Relaxed structures: Fm-3m KCl(100) on R-3m Ca2PI(0001)

5 cells of KCl(100) on 6 of Ca2PI(0001), with [011] along [11-20]; the film is strained by +1.0% and −2.8% in the plane and +0.5% along its normal. The learned potential PET-MAD placed the film on the substrate, for up to three pairs of terminations. DFT then relaxed up to 6 Å on each side of the interface, with the rest of the substrate held and the rest of the film rigid, and the same atoms of each slab alone.

The interface (36 Ca, 30 Cl, 18 I, 30 K and 18 P atoms), relaxed in r2SCAN+rVV10:
132
Lattice="-2.1445 3.7144 0 -19.3006 -11.1432 0 0 0 56" pbc="T T F"
I -15.137 -6.265 7.619
I -8.704 -2.55 7.619
I -2.27 1.164 7.619
Ca -15.15 -3.798 9.665
Ca -8.717 -0.083 9.665
Ca -2.283 3.631 9.665
Ca -17.051 -7.373 9.844
Ca -10.618 -3.659 9.844
Ca -4.184 0.056 9.844
P -19.3 -8.668 11.051
P -12.867 -4.954 11.051
P -6.433 -1.239 11.051
P -17.162 -4.959 11.287
P -10.729 -1.245 11.287
P -4.295 2.469 11.287
Ca -19.356 -6.225 12.527
Ca -12.922 -2.511 12.527
Ca -6.489 1.204 12.527
Ca -14.963 -6.166 12.607
Ca -8.53 -2.452 12.607
Ca -2.096 1.263 12.607
I -17.156 -7.429 14.84
I -12.867 -7.429 14.84
I -10.723 -3.714 14.84
I -6.433 -3.714 14.84
I -4.289 0 14.84
I 0 0 14.84
Ca -19.301 -8.667 17.123
Ca -15.011 -8.667 17.123
Ca -12.867 -4.952 17.123
Ca -8.578 -4.952 17.123
Ca -6.434 -1.238 17.123
Ca -2.144 -1.238 17.123
P -17.156 -9.905 18.53
P -15.011 -6.191 18.53
P -10.723 -6.191 18.53
P -8.578 -2.476 18.53
P -4.289 -2.476 18.53
P -2.144 1.238 18.53
Ca -17.156 -7.429 19.937
Ca -12.867 -7.429 19.937
Ca -10.723 -3.714 19.937
Ca -6.433 -3.714 19.937
Ca -4.289 0 19.937
Ca 0 0 19.937
I -19.301 -8.667 22.22
I -15.011 -8.667 22.22
I -12.867 -4.952 22.22
I -8.578 -4.952 22.22
I -6.434 -1.238 22.22
I -2.144 -1.238 22.22
Ca -17.104 -9.869 24.529
Ca -15.056 -6.212 24.455
Ca -10.672 -6.158 24.531
Ca -8.621 -2.498 24.463
Ca -4.239 -2.443 24.531
Ca -2.184 1.22 24.454
P -19.289 -11.131 25.767
P -12.862 -7.421 25.77
P -6.424 -3.706 25.775
P -17.155 -7.422 26.006
P -10.726 -3.713 26.011
P -4.285 0.008 26.008
Ca -19.398 -8.718 27.19
Ca -12.971 -5.008 27.189
Ca -6.526 -1.288 27.198
Ca -14.879 -8.583 27.389
Ca -8.447 -4.873 27.395
Ca -2.002 -1.149 27.384
I -14.863 -6.093 29.429
I -8.431 -2.386 29.399
I -2.006 1.329 29.426
Cl -17.036 -9.797 32.65
Cl -9.337 -5.345 32.661
Cl -5.439 -3.095 32.725
K -20.059 -9.066 32.797
Cl -13.161 -7.558 32.82
K -16.162 -6.816 32.784
K -12.332 -4.6 32.784
K -8.461 -2.361 32.845
Cl -1.617 -0.895 32.81
K -4.592 -0.133 32.798
K -17.043 -9.787 35.847
K -9.331 -5.335 35.849
Cl -20.038 -9.039 35.88
K -13.183 -7.559 35.894
Cl -16.194 -6.821 35.878
Cl -12.319 -4.584 35.877
K -5.459 -3.096 35.873
Cl -8.47 -2.36 35.898
K -1.604 -0.871 35.892
Cl -4.611 -0.13 35.888
Cl -17.05 -9.781 39.001
K -20.052 -9.038 39.001
Cl -13.19 -7.553 39.001
K -16.192 -6.81 39.001
Cl -9.33 -5.324 39.001
K -12.332 -4.581 39.001
Cl -5.47 -3.095 39.001
K -8.472 -2.352 39.001
Cl -1.609 -0.867 39.001
K -4.612 -0.124 39.001
K -17.05 -9.781 42.136
Cl -20.052 -9.038 42.136
K -13.19 -7.553 42.136
Cl -16.192 -6.81 42.136
K -9.33 -5.324 42.136
Cl -12.332 -4.581 42.136
K -5.47 -3.095 42.136
Cl -8.472 -2.352 42.136
K -1.609 -0.867 42.136
Cl -4.612 -0.124 42.136
Cl -17.044 -9.779 45.266
K -20.042 -9.035 45.265
Cl -13.183 -7.55 45.266
K -16.182 -6.806 45.265
Cl -9.323 -5.322 45.266
K -12.322 -4.577 45.265
Cl -5.463 -3.093 45.266
K -8.462 -2.349 45.265
Cl -1.603 -0.864 45.266
K -4.602 -0.12 45.265
K -17.046 -9.782 48.366
Cl -20.049 -9.039 48.393
K -13.186 -7.553 48.366
Cl -16.189 -6.811 48.393
K -9.325 -5.324 48.366
Cl -12.329 -4.582 48.393
K -5.465 -3.096 48.366
Cl -8.469 -2.353 48.393
K -1.605 -0.867 48.366
Cl -4.609 -0.125 48.393

The strained slab of Fm-3m KCl(100) alone (30 Cl and 30 K atoms), relaxed in r2SCAN+rVV10:
60
Lattice="-2.1445 3.7144 0 -19.3006 -11.1432 0 0 0 28.8" pbc="T T F"
Cl -17.05 -9.77 6.58
K -20.052 -9.027 6.606
Cl -13.181 -7.543 6.583
K -16.19 -6.796 6.607
Cl -9.327 -5.316 6.574
K -12.322 -4.578 6.604
Cl -5.471 -3.089 6.581
K -8.468 -2.343 6.603
Cl -1.61 -0.856 6.577
K -4.612 -0.114 6.606
K -17.048 -9.772 9.704
Cl -20.054 -9.036 9.706
K -13.176 -7.553 9.705
Cl -16.182 -6.809 9.706
K -9.329 -5.316 9.701
Cl -12.321 -4.581 9.705
K -5.471 -3.085 9.706
Cl -8.473 -2.343 9.705
K -1.607 -0.867 9.701
Cl -4.616 -0.115 9.706
Cl -17.057 -9.775 12.834
K -20.059 -9.032 12.834
Cl -13.197 -7.546 12.834
K -16.199 -6.803 12.834
Cl -9.337 -5.317 12.834
K -12.339 -4.574 12.834
Cl -5.476 -3.089 12.834
K -8.479 -2.346 12.834
Cl -1.616 -0.86 12.834
K -4.619 -0.117 12.834
K -17.057 -9.775 15.968
Cl -20.059 -9.032 15.968
K -13.197 -7.546 15.968
Cl -16.199 -6.803 15.968
K -9.337 -5.317 15.968
Cl -12.339 -4.574 15.968
K -5.476 -3.089 15.968
Cl -8.479 -2.346 15.968
K -1.616 -0.86 15.968
Cl -4.619 -0.117 15.968
Cl -17.05 -9.772 19.099
K -20.049 -9.028 19.098
Cl -13.19 -7.544 19.099
K -16.189 -6.799 19.098
Cl -9.33 -5.315 19.099
K -12.329 -4.571 19.098
Cl -5.47 -3.087 19.099
K -8.469 -2.342 19.098
Cl -1.61 -0.858 19.099
K -4.609 -0.114 19.098
K -17.053 -9.775 22.199
Cl -20.056 -9.032 22.226
K -13.193 -7.546 22.199
Cl -16.196 -6.804 22.226
K -9.332 -5.318 22.199
Cl -12.336 -4.575 22.226
K -5.472 -3.089 22.199
Cl -8.476 -2.347 22.226
K -1.612 -0.861 22.199
Cl -4.616 -0.118 22.226
